Relaxed structures from a DFT study of an adlayer of NH2 on Si-terminated C54-TiSi2(111)

They can include metastable forms and reference structures, such as a clean host or a free molecule. Learned potentials proposed many of the starting structures, and made any amorphous part.

A slab (H2NSi48Ti24), relaxed in rev-vdW-DF2 with the first 30 atoms held:
75
Lattice="11.8869 0 0 -3.2621 11.4608 0 0 0 25" pbc="T T F"
Si 0.07 2.651 6
Si 6.014 2.651 6
Si 2.945 6.471 6
Si 8.889 6.471 6
Si -0.123 10.292 6
Si 5.82 10.292 6
Si 3.042 1.896 6.934
Si 8.986 1.896 6.934
Si -0.026 5.716 6.934
Si 5.917 5.716 6.934
Si 2.849 9.536 6.934
Si 8.792 9.536 6.934
Ti 5.072 0.384 7.256
Ti 11.016 0.384 7.256
Ti 2.004 4.204 7.256
Ti 7.947 4.204 7.256
Ti -1.065 8.024 7.256
Ti 4.879 8.024 7.256
Ti -0.968 3.448 8.19
Ti 4.975 3.448 8.19
Ti 1.907 7.269 8.19
Ti 7.85 7.269 8.19
Ti -1.162 11.089 8.19
Ti 4.782 11.089 8.19
Si 1.062 1.936 8.512
Si 7.005 1.936 8.512
Si 3.937 5.757 8.512
Si 9.88 5.757 8.512
Si 0.868 9.577 8.512
Si 6.812 9.577 8.512
Si 9.935 1.198 9.448
Si 4.002 1.214 9.458
Si 0.93 5.034 9.457
Si 6.87 5.026 9.461
Si -2.143 8.85 9.455
Si 3.804 8.843 9.455
Si 8.864 3.445 9.721
Si 2.917 3.453 9.743
Si -0.152 7.275 9.723
Si 5.798 7.27 9.728
Si 2.73 11.088 9.732
Si 8.663 11.096 9.721
Si 5.904 2.701 10.545
Si 2.822 6.504 10.542
Si 8.755 6.521 10.539
Si -0.236 10.335 10.543
Si -0.039 2.736 10.58
Si 5.688 10.329 10.552
Ti 1.988 1.183 11.122
Ti 7.95 1.184 11.127
Ti -1.096 5.021 11.09
Ti 4.861 4.997 11.133
Ti 1.804 8.819 11.118
Ti 7.739 8.817 11.123
Ti 4.939 0.435 11.9
Ti 10.875 0.402 11.904
Ti 7.832 4.248 11.9
Ti 1.866 4.265 11.948
Ti -1.207 8.076 11.894
Ti 4.743 8.082 11.892
Si 3.837 2.734 12.228
Si 9.864 2.765 12.235
Si 0.751 6.573 12.235
Si -2.307 10.355 12.221
Si 6.697 6.555 12.255
Si 3.635 10.387 12.259
Si 0.3 2.32 12.926
Si 6.173 2.583 12.905
Si 9.035 6.417 12.897
Si 3.085 6.467 12.902
Si 0.024 10.23 12.908
Si 5.97 10.229 12.921
N 1.046 3.575 13.972
H 0.421 4.232 14.446
H 1.78 3.262 14.613

A slab (H2NSi48Ti24), relaxed in rev-vdW-DF2 with the first 30 atoms held:
75
Lattice="11.8869 0 0 -3.2621 11.4608 0 0 0 25" pbc="T T F"
Si 0.07 2.651 6
Si 6.014 2.651 6
Si 2.945 6.471 6
Si 8.889 6.471 6
Si -0.123 10.292 6
Si 5.82 10.292 6
Si 3.042 1.896 6.934
Si 8.986 1.896 6.934
Si -0.026 5.716 6.934
Si 5.917 5.716 6.934
Si 2.849 9.536 6.934
Si 8.792 9.536 6.934
Ti 5.072 0.384 7.256
Ti 11.016 0.384 7.256
Ti 2.004 4.204 7.256
Ti 7.947 4.204 7.256
Ti -1.065 8.024 7.256
Ti 4.879 8.024 7.256
Ti -0.968 3.448 8.19
Ti 4.975 3.448 8.19
Ti 1.907 7.269 8.19
Ti 7.85 7.269 8.19
Ti -1.162 11.089 8.19
Ti 4.782 11.089 8.19
Si 1.062 1.936 8.512
Si 7.005 1.936 8.512
Si 3.937 5.757 8.512
Si 9.88 5.757 8.512
Si 0.868 9.577 8.512
Si 6.812 9.577 8.512
Si 3.996 1.215 9.45
Si 9.927 1.228 9.45
Si 0.926 5.028 9.456
Si 6.868 5.035 9.455
Si -2.141 8.854 9.468
Si 3.799 8.856 9.453
Si 2.921 3.457 9.728
Si 8.857 3.463 9.736
Si -0.15 7.273 9.732
Si 5.785 7.269 9.724
Si 2.734 11.104 9.737
Si 8.638 11.105 9.76
Si -0.054 2.679 10.525
Si 5.898 2.704 10.539
Si 2.822 6.518 10.536
Si 8.766 6.519 10.538
Si -0.199 10.355 10.501
Si 5.718 10.357 10.516
Ti 2.009 1.177 11.13
Ti 7.936 1.179 11.141
Ti -1.079 4.998 11.132
Ti 4.864 5.007 11.119
Ti 1.796 8.818 11.118
Ti 7.736 8.821 11.112
Ti 4.917 0.473 11.88
Ti 1.878 4.287 11.884
Ti 7.782 4.281 11.893
Ti -1.205 8.086 11.899
Ti 4.717 8.092 11.883
Ti 10.853 0.464 11.993
Si 0.735 6.564 12.249
Si 3.797 2.761 12.27
Si 9.712 2.76 12.276
Si 6.673 6.584 12.255
Si 3.548 10.384 12.28
Si -2.353 10.357 12.392
Si 6.13 2.623 12.899
Si 0.135 2.748 12.868
Si 3.071 6.439 12.898
Si 9.012 6.439 12.895
Si 0.02 10.234 12.85
Si 5.847 10.264 12.862
N -3.162 11.114 13.83
H 0.651 0.327 14.368
H 8.217 10.498 14.466

A slab (H2NSi48Ti24), relaxed in rev-vdW-DF2 with the first 30 atoms held:
75
Lattice="11.8869 0 0 -3.2621 11.4608 0 0 0 25" pbc="T T F"
Si 0.07 2.651 6
Si 6.014 2.651 6
Si 2.945 6.471 6
Si 8.889 6.471 6
Si -0.123 10.292 6
Si 5.82 10.292 6
Si 3.042 1.896 6.934
Si 8.986 1.896 6.934
Si -0.026 5.716 6.934
Si 5.917 5.716 6.934
Si 2.849 9.536 6.934
Si 8.792 9.536 6.934
Ti 5.072 0.384 7.256
Ti 11.016 0.384 7.256
Ti 2.004 4.204 7.256
Ti 7.947 4.204 7.256
Ti -1.065 8.024 7.256
Ti 4.879 8.024 7.256
Ti -0.968 3.448 8.19
Ti 4.975 3.448 8.19
Ti 1.907 7.269 8.19
Ti 7.85 7.269 8.19
Ti -1.162 11.089 8.19
Ti 4.782 11.089 8.19
Si 1.062 1.936 8.512
Si 7.005 1.936 8.512
Si 3.937 5.757 8.512
Si 9.88 5.757 8.512
Si 0.868 9.577 8.512
Si 6.812 9.577 8.512
Si 3.992 1.216 9.453
Si 9.944 1.206 9.458
Si 6.881 5.035 9.452
Si 0.93 5.056 9.46
Si -2.144 8.849 9.453
Si 3.805 8.844 9.452
Si 2.899 3.474 9.718
Si 8.874 3.452 9.735
Si -0.151 7.281 9.711
Si 5.793 7.275 9.74
Si 2.725 11.093 9.721
Si 8.668 11.084 9.73
Si -0.061 2.701 10.54
Si 5.942 2.714 10.544
Si 8.776 6.514 10.538
Si -0.255 10.344 10.537
Si 5.7 10.328 10.544
Si 2.83 6.538 10.613
Ti 1.984 1.179 11.118
Ti 7.948 1.168 11.127
Ti -1.059 5.009 11.143
Ti 4.894 5.008 11.106
Ti 1.784 8.842 11.062
Ti 7.748 8.812 11.13
Ti 4.953 0.417 11.901
Ti 10.868 0.422 11.898
Ti 7.812 4.256 11.901
Ti 4.715 8.032 11.927
Ti -1.183 8.069 11.886
Ti 1.904 4.237 12.014
Si 3.881 2.7 12.094
Si 0.86 6.617 12.239
Si -2.307 10.372 12.25
Si 3.637 10.355 12.242
Si 9.765 2.734 12.268
Si 6.693 6.554 12.283
Si 0.21 2.548 12.893
Si 6.176 2.569 12.916
Si 9.031 6.424 12.895
Si 0.036 10.222 12.894
Si 5.966 10.192 12.903
Si 3.12 6.33 13.086
N 2.756 4.839 14.076
H 3.525 4.287 14.469
H 2.024 4.955 14.783

A slab (H8N4Si48Ti24), relaxed in rev-vdW-DF2 with the first 30 atoms held:
84
Lattice="11.8869 0 0 -3.2621 11.4608 0 0 0 25" pbc="T T F"
Si 0.07 2.651 6
Si 6.014 2.651 6
Si 2.945 6.471 6
Si 8.889 6.471 6
Si -0.123 10.292 6
Si 5.82 10.292 6
Si 3.042 1.896 6.934
Si 8.986 1.896 6.934
Si -0.026 5.716 6.934
Si 5.917 5.716 6.934
Si 2.849 9.536 6.934
Si 8.792 9.536 6.934
Ti 5.072 0.384 7.256
Ti 11.016 0.384 7.256
Ti 2.004 4.204 7.256
Ti 7.947 4.204 7.256
Ti -1.065 8.024 7.256
Ti 4.879 8.024 7.256
Ti -0.968 3.448 8.19
Ti 4.975 3.448 8.19
Ti 1.907 7.269 8.19
Ti 7.85 7.269 8.19
Ti -1.162 11.089 8.19
Ti 4.782 11.089 8.19
Si 1.062 1.936 8.512
Si 7.005 1.936 8.512
Si 3.937 5.757 8.512
Si 9.88 5.757 8.512
Si 0.868 9.577 8.512
Si 6.812 9.577 8.512
Si 3.998 1.193 9.445
Si 9.932 1.203 9.439
Si 0.942 5.033 9.449
Si -2.148 8.836 9.449
Si 6.883 5.029 9.46
Si 3.804 8.829 9.459
Si 2.927 3.439 9.727
Si 8.862 3.455 9.723
Si -0.151 7.269 9.727
Si 5.808 7.259 9.723
Si 2.728 11.084 9.719
Si 8.662 11.094 9.704
Si 2.817 6.498 10.55
Si -0.015 2.724 10.578
Si 5.915 2.736 10.573
Si -0.251 10.3 10.551
Si 5.678 10.331 10.55
Si 8.78 6.536 10.668
Ti 7.705 8.833 11.036
Ti 2.012 1.174 11.114
Ti 7.94 1.177 11.119
Ti -1.084 5.003 11.061
Ti 4.85 5.009 11.097
Ti 1.793 8.803 11.127
Ti 4.953 0.377 11.904
Ti 10.887 0.382 11.9
Ti 1.901 4.239 11.935
Ti -1.232 8.028 11.942
Ti 4.796 8.046 11.901
Ti 7.867 4.246 11.957
Si 3.948 2.741 12.214
Si 9.896 2.71 12.156
Si 0.767 6.533 12.222
Si 6.838 6.558 12.211
Si -2.288 10.35 12.161
Si 3.671 10.331 12.21
Si 0.356 2.274 12.923
Si 6.262 2.314 12.907
Si 3.111 6.455 12.911
Si 0.025 10.235 12.924
Si 6.01 10.196 12.921
Si 9.473 5.736 13.334
N 9.644 7.47 13.839
N 1.064 3.573 13.946
N 7.027 3.522 13.988
H 8.788 8.01 13.984
H 0.417 4.244 14.384
H 6.429 4.21 14.452
H 7.74 3.177 14.635
H 1.797 3.287 14.6
H -1.604 7.622 14.625
N 10.172 5.009 14.787
H 10.137 3.992 14.861
H 10.071 5.448 15.703

A slab (H8N4Si48Ti24), relaxed in rev-vdW-DF2 with the first 30 atoms held:
84
Lattice="11.8869 0 0 -3.2621 11.4608 0 0 0 25" pbc="T T F"
Si 0.07 2.651 6
Si 6.014 2.651 6
Si 2.945 6.471 6
Si 8.889 6.471 6
Si -0.123 10.292 6
Si 5.82 10.292 6
Si 3.042 1.896 6.934
Si 8.986 1.896 6.934
Si -0.026 5.716 6.934
Si 5.917 5.716 6.934
Si 2.849 9.536 6.934
Si 8.792 9.536 6.934
Ti 5.072 0.384 7.256
Ti 11.016 0.384 7.256
Ti 2.004 4.204 7.256
Ti 7.947 4.204 7.256
Ti -1.065 8.024 7.256
Ti 4.879 8.024 7.256
Ti -0.968 3.448 8.19
Ti 4.975 3.448 8.19
Ti 1.907 7.269 8.19
Ti 7.85 7.269 8.19
Ti -1.162 11.089 8.19
Ti 4.782 11.089 8.19
Si 1.062 1.936 8.512
Si 7.005 1.936 8.512
Si 3.937 5.757 8.512
Si 9.88 5.757 8.512
Si 0.868 9.577 8.512
Si 6.812 9.577 8.512
Si 9.938 1.201 9.447
Si 6.9 5.028 9.431
Si 3.78 8.819 9.446
Si 3.987 1.2 9.454
Si 0.938 5.049 9.452
Si -2.135 8.854 9.458
Si 2.901 3.472 9.712
Si 8.868 3.45 9.707
Si -0.135 7.267 9.739
Si 5.792 7.263 9.72
Si 2.73 11.082 9.715
Si 8.663 11.085 9.723
Si -0.056 2.678 10.538
Si -0.259 10.325 10.55
Si 5.921 2.675 10.558
Si 8.804 6.565 10.579
Si 5.679 10.343 10.554
Si 2.883 6.517 10.789
Ti 1.973 1.175 11.117
Ti 7.925 1.17 11.078
Ti -1.081 4.986 11.096
Ti 4.935 4.965 11.116
Ti 1.774 8.833 11.069
Ti 7.707 8.844 11.103
Ti 4.981 0.414 11.894
Ti 10.888 0.419 11.927
Ti 7.838 4.191 11.891
Ti 4.78 8.042 11.941
Ti -1.168 8.063 11.945
Ti 1.857 4.207 11.981
Si 3.903 2.693 12.071
Si 0.841 6.569 12.143
Si 9.781 2.693 12.184
Si 6.848 6.539 12.175
Si -2.276 10.369 12.208
Si 3.715 10.381 12.226
Si 0.199 2.566 12.902
Si 6.213 2.567 12.95
Si 9.171 6.086 12.918
Si 6.058 10.015 12.89
Si 0.071 10.26 12.91
Si 3.853 5.586 13.199
N 3.854 7.263 13.871
N -1.983 7.351 13.969
H 2.951 7.722 14.041
N 6.778 11.254 13.975
N 2.654 4.637 14.136
H 9.422 0.48 14.415
H 9.284 8.009 14.447
H 2.951 3.762 14.571
H -1.233 7.047 14.594
H 7.519 10.967 14.617
H 1.978 5.119 14.734
H 4.463 7.407 14.681

A slab (H8N4Si48Ti24), relaxed in rev-vdW-DF2 with the first 30 atoms held:
84
Lattice="11.8869 0 0 -3.2621 11.4608 0 0 0 25" pbc="T T F"
Si 0.07 2.651 6
Si 6.014 2.651 6
Si 2.945 6.471 6
Si 8.889 6.471 6
Si -0.123 10.292 6
Si 5.82 10.292 6
Si 3.042 1.896 6.934
Si 8.986 1.896 6.934
Si -0.026 5.716 6.934
Si 5.917 5.716 6.934
Si 2.849 9.536 6.934
Si 8.792 9.536 6.934
Ti 5.072 0.384 7.256
Ti 11.016 0.384 7.256
Ti 2.004 4.204 7.256
Ti 7.947 4.204 7.256
Ti -1.065 8.024 7.256
Ti 4.879 8.024 7.256
Ti -0.968 3.448 8.19
Ti 4.975 3.448 8.19
Ti 1.907 7.269 8.19
Ti 7.85 7.269 8.19
Ti -1.162 11.089 8.19
Ti 4.782 11.089 8.19
Si 1.062 1.936 8.512
Si 7.005 1.936 8.512
Si 3.937 5.757 8.512
Si 9.88 5.757 8.512
Si 0.868 9.577 8.512
Si 6.812 9.577 8.512
Si 9.939 1.207 9.448
Si 0.918 5.022 9.445
Si 6.875 5.024 9.443
Si 3.832 8.853 9.436
Si 3.978 1.189 9.455
Si -2.135 8.866 9.453
Si 2.914 3.447 9.71
Si 8.862 3.447 9.71
Si -0.164 7.291 9.715
Si 5.796 7.265 9.723
Si 2.729 11.087 9.726
Si 8.676 11.087 9.728
Si 5.88 2.665 10.532
Si 8.775 6.51 10.541
Si -0.085 2.675 10.552
Si 2.879 6.534 10.573
Si 5.721 10.385 10.566
Si -0.183 10.338 10.794
Ti 1.946 1.179 11.062
Ti 7.915 1.202 11.088
Ti -1.075 5.007 11.12
Ti 4.875 4.967 11.105
Ti 1.862 8.808 11.097
Ti 7.725 8.802 11.101
Ti 4.976 0.411 11.939
Ti 10.901 0.438 11.931
Ti 1.888 4.21 11.898
Ti 7.814 4.222 11.878
Ti -1.2 8.02 11.983
Ti 4.783 8.034 11.954
Si 0.904 6.542 12.089
Si -2.257 10.378 12.108
Si 3.827 2.67 12.177
Si 9.793 2.747 12.225
Si 6.725 6.493 12.18
Si 3.78 10.404 12.21
Si 0.242 2.632 12.92
Si 6.155 2.622 12.897
Si 3.236 6.067 12.923
Si 9.036 6.314 12.904
Si 6.125 9.962 12.896
Si 0.881 9.386 13.257
N 0.827 11.092 13.875
H 3.171 0.06 14.043
N 3.943 7.352 13.96
N 6.834 11.217 13.97
N -0.472 8.525 14.096
H 9.473 0.424 14.432
H 3.292 8.023 14.383
H 4.671 7.067 14.619
H -0.245 7.653 14.577
H 7.587 10.928 14.599
H -1.137 9.064 14.656
H 1.441 11.298 14.668

A slab (H8N4Si48Ti24), relaxed in rev-vdW-DF2 with the first 30 atoms held:
84
Lattice="11.8869 0 0 -3.2621 11.4608 0 0 0 25" pbc="T T F"
Si 0.07 2.651 6
Si 6.014 2.651 6
Si 2.945 6.471 6
Si 8.889 6.471 6
Si -0.123 10.292 6
Si 5.82 10.292 6
Si 3.042 1.896 6.934
Si 8.986 1.896 6.934
Si -0.026 5.716 6.934
Si 5.917 5.716 6.934
Si 2.849 9.536 6.934
Si 8.792 9.536 6.934
Ti 5.072 0.384 7.256
Ti 11.016 0.384 7.256
Ti 2.004 4.204 7.256
Ti 7.947 4.204 7.256
Ti -1.065 8.024 7.256
Ti 4.879 8.024 7.256
Ti -0.968 3.448 8.19
Ti 4.975 3.448 8.19
Ti 1.907 7.269 8.19
Ti 7.85 7.269 8.19
Ti -1.162 11.089 8.19
Ti 4.782 11.089 8.19
Si 1.062 1.936 8.512
Si 7.005 1.936 8.512
Si 3.937 5.757 8.512
Si 9.88 5.757 8.512
Si 0.868 9.577 8.512
Si 6.812 9.577 8.512
Si 0.922 5.016 9.439
Si 6.865 5.016 9.439
Si -2.15 8.843 9.448
Si 3.793 8.843 9.448
Si 3.987 1.2 9.452
Si 9.931 1.199 9.452
Si 2.918 3.452 9.708
Si 8.861 3.452 9.708
Si -0.15 7.27 9.725
Si 5.793 7.27 9.725
Si 2.73 11.091 9.726
Si 8.673 11.091 9.725
Si -0.068 2.662 10.555
Si 5.875 2.662 10.555
Si 2.848 6.548 10.576
Si 8.791 6.547 10.577
Si -0.241 10.366 10.557
Si 5.702 10.366 10.558
Ti 1.965 1.181 11.094
Ti 7.908 1.181 11.094
Ti -1.064 4.988 11.114
Ti 4.879 4.988 11.113
Ti 1.784 8.837 11.117
Ti 7.727 8.836 11.117
Ti 4.974 0.423 11.927
Ti 10.917 0.423 11.927
Ti 1.884 4.197 11.894
Ti 7.827 4.197 11.894
Ti -1.153 8.027 11.973
Ti 4.791 8.026 11.972
Si 3.855 2.699 12.188
Si 9.799 2.699 12.188
Si 0.892 6.533 12.176
Si 6.835 6.533 12.176
Si -2.204 10.377 12.223
Si 3.742 10.378 12.224
Si 0.235 2.629 12.932
Si 6.179 2.628 12.932
Si 3.21 6.089 12.918
Si 9.155 6.088 12.918
Si 0.146 10.007 12.89
Si 6.091 10.006 12.89
N -1.95 7.299 13.995
N 3.996 7.298 13.995
N 0.868 11.245 13.975
N 6.812 11.244 13.975
H 3.519 0.474 14.418
H 9.462 0.474 14.417
H 3.403 7.966 14.494
H 9.343 7.966 14.493
H -1.211 6.947 14.608
H 4.735 6.944 14.607
H 1.61 10.953 14.613
H 7.553 10.952 14.615

A slab (H16N8Si48Ti24), relaxed in rev-vdW-DF2 with the first 30 atoms held:
96
Lattice="11.8869 0 0 -3.2621 11.4608 0 0 0 25" pbc="T T F"
Si 0.07 2.651 6
Si 6.014 2.651 6
Si 2.945 6.471 6
Si 8.889 6.471 6
Si -0.123 10.292 6
Si 5.82 10.292 6
Si 3.042 1.896 6.934
Si 8.986 1.896 6.934
Si -0.026 5.716 6.934
Si 5.917 5.716 6.934
Si 2.849 9.536 6.934
Si 8.792 9.536 6.934
Ti 5.072 0.384 7.256
Ti 11.016 0.384 7.256
Ti 2.004 4.204 7.256
Ti 7.947 4.204 7.256
Ti -1.065 8.024 7.256
Ti 4.879 8.024 7.256
Ti -0.968 3.448 8.19
Ti 4.975 3.448 8.19
Ti 1.907 7.269 8.19
Ti 7.85 7.269 8.19
Ti -1.162 11.089 8.19
Ti 4.782 11.089 8.19
Si 1.062 1.936 8.512
Si 7.005 1.936 8.512
Si 3.937 5.757 8.512
Si 9.88 5.757 8.512
Si 0.868 9.577 8.512
Si 6.812 9.577 8.512
Si 3.981 1.191 9.444
Si 9.946 1.194 9.446
Si 0.937 5.038 9.443
Si 6.918 5.034 9.448
Si -2.133 8.842 9.445
Si 3.797 8.82 9.434
Si 8.867 3.437 9.709
Si 2.914 3.467 9.708
Si -0.142 7.269 9.71
Si 5.8 7.255 9.722
Si 2.722 11.078 9.713
Si 8.688 11.074 9.724
Si -0.06 2.67 10.53
Si 5.934 2.704 10.56
Si 8.815 6.536 10.641
Si 5.703 10.345 10.55
Si -0.233 10.344 10.658
Si 2.895 6.505 10.81
Ti 1.786 8.807 11.048
Ti 1.96 1.191 11.055
Ti 7.912 1.157 11.079
Ti -1.093 4.95 11.067
Ti 4.911 4.967 11.074
Ti 7.711 8.837 11.057
Ti 10.939 0.381 11.93
Ti 7.872 4.224 11.927
Ti -1.206 8.028 11.922
Ti 4.955 0.334 11.957
Ti 1.884 4.191 11.968
Ti 4.808 8.009 11.951
Si 9.799 2.647 12.141
Si 3.974 2.7 12.076
Si 0.783 6.508 12.055
Si 6.876 6.517 12.14
Si 3.743 10.311 12.16
Si -2.153 10.374 12.188
Si 6.338 2.26 12.9
Si 0.241 2.525 12.886
Si 6.114 9.964 12.884
Si 3.963 5.56 13.249
Si 9.438 5.72 13.33
Si 0.396 9.525 13.284
N 9.582 7.458 13.803
H 8.721 8.01 13.839
N 0.639 11.235 13.841
N 6.997 3.566 13.94
N 3.956 7.25 13.902
H 3.065 0.351 13.966
N 6.808 11.225 13.969
N 2.597 4.717 14.085
H 3.072 7.729 14.131
H 6.331 4.254 14.309
H 9.445 0.452 14.395
H 7.751 3.38 14.605
H 2.808 3.84 14.562
H 1.924 5.258 14.633
H -1.737 7.651 14.632
H 7.545 10.945 14.618
H 1.261 11.342 14.647
H 10.534 4.112 14.737
H 4.622 7.414 14.66
N 10.026 4.995 14.814
H 0.869 7.716 14.803
N 1.002 8.726 14.752
H -1.571 5.528 15.633
H 0.983 9.158 15.677

A slab (H16N8Si48Ti24), relaxed in rev-vdW-DF2 with the first 30 atoms held:
96
Lattice="11.8869 0 0 -3.2621 11.4608 0 0 0 25" pbc="T T F"
Si 0.07 2.651 6
Si 6.014 2.651 6
Si 2.945 6.471 6
Si 8.889 6.471 6
Si -0.123 10.292 6
Si 5.82 10.292 6
Si 3.042 1.896 6.934
Si 8.986 1.896 6.934
Si -0.026 5.716 6.934
Si 5.917 5.716 6.934
Si 2.849 9.536 6.934
Si 8.792 9.536 6.934
Ti 5.072 0.384 7.256
Ti 11.016 0.384 7.256
Ti 2.004 4.204 7.256
Ti 7.947 4.204 7.256
Ti -1.065 8.024 7.256
Ti 4.879 8.024 7.256
Ti -0.968 3.448 8.19
Ti 4.975 3.448 8.19
Ti 1.907 7.269 8.19
Ti 7.85 7.269 8.19
Ti -1.162 11.089 8.19
Ti 4.782 11.089 8.19
Si 1.062 1.936 8.512
Si 7.005 1.936 8.512
Si 3.937 5.757 8.512
Si 9.88 5.757 8.512
Si 0.868 9.577 8.512
Si 6.812 9.577 8.512
Si 3.986 1.187 9.437
Si 9.938 1.184 9.445
Si 0.95 5.031 9.447
Si 6.896 5.025 9.448
Si 3.814 8.827 9.444
Si -2.138 8.826 9.452
Si 2.925 3.448 9.712
Si 8.869 3.442 9.719
Si 5.812 7.248 9.729
Si -0.139 7.263 9.717
Si 2.722 11.079 9.711
Si 8.683 11.078 9.713
Si 5.687 10.308 10.548
Si -0.03 2.731 10.56
Si 5.921 2.707 10.56
Si 2.865 6.527 10.665
Si 8.787 6.529 10.666
Si -0.231 10.337 10.653
Ti 1.778 8.814 11.02
Ti 7.705 8.817 11.043
Ti 1.971 1.184 11.052
Ti 7.938 1.155 11.117
Ti -1.086 4.992 11.062
Ti 4.873 4.989 11.057
Ti 4.923 0.333 11.946
Ti 10.94 0.349 11.915
Ti 1.933 4.234 11.95
Ti -1.18 7.998 11.934
Ti 4.77 7.995 11.947
Ti 7.863 4.219 11.951
Si 3.949 2.704 12.128
Si 9.903 2.683 12.146
Si 0.89 6.513 12.148
Si -2.174 10.323 12.144
Si 6.849 6.533 12.204
Si 3.669 10.307 12.159
Si 0.361 2.298 12.894
Si 6.284 2.286 12.894
Si 6.003 10.213 12.918
Si 3.572 5.718 13.328
Si 9.472 5.727 13.314
Si 0.392 9.512 13.292
N 9.628 7.452 13.83
N 0.6 11.235 13.827
H 3.012 0.33 13.945
N 3.806 7.435 13.859
H 8.773 8.009 13.9
N 7.01 3.534 13.966
N 1.043 3.567 13.964
H 2.988 8.013 14.089
H 0.385 4.249 14.366
H 6.374 4.22 14.396
H 7.722 3.222 14.63
H 1.754 3.3 14.647
H 4.502 7.531 14.605
H 1.217 11.363 14.634
H -1.673 7.617 14.653
H 4.189 3.941 14.842
N 4.245 4.958 14.787
N 10.161 5.007 14.788
H 0.938 7.738 14.845
N 1.02 8.752 14.766
H 10.123 3.989 14.851
H 4.125 5.387 15.706
H 9.978 5.432 15.699
H 1.012 9.207 15.68

A slab (H16N8Si48Ti24), relaxed in rev-vdW-DF2 with the first 30 atoms held:
96
Lattice="11.8869 0 0 -3.2621 11.4608 0 0 0 25" pbc="T T F"
Si 0.07 2.651 6
Si 6.014 2.651 6
Si 2.945 6.471 6
Si 8.889 6.471 6
Si -0.123 10.292 6
Si 5.82 10.292 6
Si 3.042 1.896 6.934
Si 8.986 1.896 6.934
Si -0.026 5.716 6.934
Si 5.917 5.716 6.934
Si 2.849 9.536 6.934
Si 8.792 9.536 6.934
Ti 5.072 0.384 7.256
Ti 11.016 0.384 7.256
Ti 2.004 4.204 7.256
Ti 7.947 4.204 7.256
Ti -1.065 8.024 7.256
Ti 4.879 8.024 7.256
Ti -0.968 3.448 8.19
Ti 4.975 3.448 8.19
Ti 1.907 7.269 8.19
Ti 7.85 7.269 8.19
Ti -1.162 11.089 8.19
Ti 4.782 11.089 8.19
Si 1.062 1.936 8.512
Si 7.005 1.936 8.512
Si 3.937 5.757 8.512
Si 9.88 5.757 8.512
Si 0.868 9.577 8.512
Si 6.812 9.577 8.512
Si 3.982 1.184 9.442
Si 9.93 1.194 9.442
Si 0.923 5.018 9.429
Si 3.806 8.834 9.435
Si 6.879 5.027 9.459
Si -2.141 8.836 9.453
Si 2.922 3.443 9.71
Si 8.867 3.453 9.723
Si -0.148 7.274 9.71
Si 5.806 7.258 9.73
Si 2.72 11.085 9.713
Si 8.684 11.08 9.725
Si -0.049 2.714 10.542
Si 2.831 6.532 10.54
Si 5.7 10.366 10.54
Si 5.904 2.716 10.557
Si 8.795 6.524 10.663
Si -0.218 10.329 10.662
Ti 1.965 1.18 11.064
Ti 7.917 1.18 11.114
Ti -1.079 4.988 11.073
Ti 4.841 4.995 11.096
Ti 1.805 8.809 11.083
Ti 7.701 8.823 11.058
Ti 1.925 4.208 11.948
Ti -1.185 8.008 11.934
Ti 4.938 0.327 11.955
Ti 10.962 0.375 11.962
Ti 7.865 4.218 11.951
Ti 4.812 8.02 11.963
Si 0.846 6.517 12.148
Si 3.948 2.7 12.154
Si 9.888 2.692 12.156
Si 6.843 6.502 12.17
Si -2.162 10.32 12.155
Si 3.748 10.344 12.172
Si 0.356 2.347 12.876
Si 6.271 2.303 12.892
Si 3.184 6.196 12.876
Si 6.088 9.995 12.873
Si 9.477 5.708 13.318
Si 0.413 9.499 13.319
N 9.625 7.435 13.829
N 0.616 11.229 13.84
H 3.034 0.334 13.948
H 8.767 7.987 13.895
N 6.99 3.536 13.989
N 1.064 3.583 13.972
N 3.921 7.404 13.983
N 6.846 11.182 13.995
H 9.51 0.418 14.445
H 6.374 4.232 14.416
H 0.423 4.269 14.394
H 3.289 8.095 14.41
H 7.715 3.243 14.647
H 1.792 3.291 14.626
H 4.631 7.083 14.643
H -1.669 7.607 14.645
H 7.572 10.851 14.632
H 1.233 11.36 14.646
N 10.175 5.002 14.798
N 1.044 8.768 14.811
H 10.147 3.983 14.86
H 1.014 7.749 14.876
H 9.988 5.427 15.709
H 0.921 9.206 15.725
